Relaxed crystal structures

MgV3O9 (C2/c), relaxed in r2SCAN+U:
{"group": "C2/c", "cell": {"a": 14.189, "b": 7.215, "c": 10.145, "beta": 127.17}, "sites": [["Mg", "4c", 0.25, 0.25, 0], ["V", "4e", 0, 0.4641, 0.25], ["V", "8f", 0.1234, 0.1028, 0.1824], ["O", "4a", 0, 0, 0], ["O", "8f", 0.0749, 0.3261, 0.201], ["O", "8f", 0.093, 0.3875, 0.9023], ["O", "8f", 0.1689, 0.0267, 0.8453], ["O", "8f", 0.2316, 0.1309, 0.169]]}
